Relaxed crystal structures

Ti2RuAl (Fm-3m), relaxed in PBEsol:
{"group": "Fm-3m", "cell": {"a": 6.197}, "sites": [["Ti", "8c", 0.25, 0.25, 0.25], ["Ru", "4a", 0, 0, 0], ["Al", "4b", 0.5, 0.5, 0.5]]}

Ru2NbSn (Fm-3m), relaxed in PBEsol:
{"group": "Fm-3m", "cell": {"a": 6.318}, "sites": [["Ru", "8c", 0.25, 0.25, 0.25], ["Nb", "4a", 0, 0, 0], ["Sn", "4b", 0.5, 0.5, 0.5]]}

Ti3Ru (Fm-3m), relaxed in PBEsol:
{"group": "Fm-3m", "cell": {"a": 6.22}, "sites": [["Ti", "8c", 0.25, 0.25, 0.25], ["Ru", "4a", 0, 0, 0], ["Ti", "4b", 0.5, 0.5, 0.5]]}

TiVRu2 (Fm-3m), relaxed in PBEsol:
{"group": "Fm-3m", "cell": {"a": 6.014}, "sites": [["Ru", "8c", 0.25, 0.25, 0.25], ["Ti", "4a", 0, 0, 0], ["V", "4b", 0.5, 0.5, 0.5]]}

Sc2TcRu (Fm-3m), relaxed in PBEsol:
{"group": "Fm-3m", "cell": {"a": 6.368}, "sites": [["Sc", "8c", 0.25, 0.25, 0.25], ["Ru", "4a", 0, 0, 0], ["Tc", "4b", 0.5, 0.5, 0.5]]}
